Relaxed structures: MoSeS on WTe2

In the stack, the two sheets are strained by up to about 3% to share a cell.

The stack (Mo9S9Se9Te14W7), relaxed in r2SCAN+rVV10:
48
Lattice="9.5469 0 0 4.7735 8.2679 0 0 0 24.4484" pbc="T T F"
Te 4.092 0.787 7.024
Te 10.229 1.969 7.024
Te 6.82 3.15 7.024
Te 3.409 4.331 7.024
Te 9.547 5.512 7.024
Te 6.138 6.693 7.024
Te 12.274 7.874 7.024
W 6.136 1.183 8.799
W 2.73 2.363 8.798
W 8.865 3.545 8.799
W 5.455 4.724 8.798
W 11.592 5.905 8.8
W 8.184 7.086 8.8
W 4.773 8.267 8.798
Te 4.092 0.786 10.578
Te 10.232 1.968 10.569
Te 6.819 3.154 10.577
Te 3.412 4.33 10.578
Te 9.549 5.513 10.579
Te 6.135 6.688 10.575
Te 12.27 7.877 10.574
S 3.491 2.01 14.21
S 6.673 2.003 14.212
S 9.854 2.007 14.222
S 5.086 4.763 14.207
S 8.263 4.762 14.209
S 11.446 4.765 14.209
S 6.677 7.524 14.215
S 9.858 7.518 14.208
S 13.043 7.517 14.217
Mo 0.311 0.17 15.758
Mo 3.494 0.171 15.754
Mo 6.675 0.168 15.755
Mo 1.9 2.927 15.755
Mo 5.083 2.926 15.753
Mo 8.264 2.926 15.756
Mo 3.493 5.681 15.754
Mo 6.675 5.683 15.754
Mo 9.856 5.682 15.753
Se 3.492 2.007 17.469
Se 6.674 2.006 17.47
Se 9.857 2.007 17.471
Se 5.083 4.764 17.468
Se 8.266 4.764 17.469
Se 11.447 4.764 17.469
Se 6.675 7.52 17.47
Se 9.857 7.519 17.469
Se 13.039 7.518 17.47
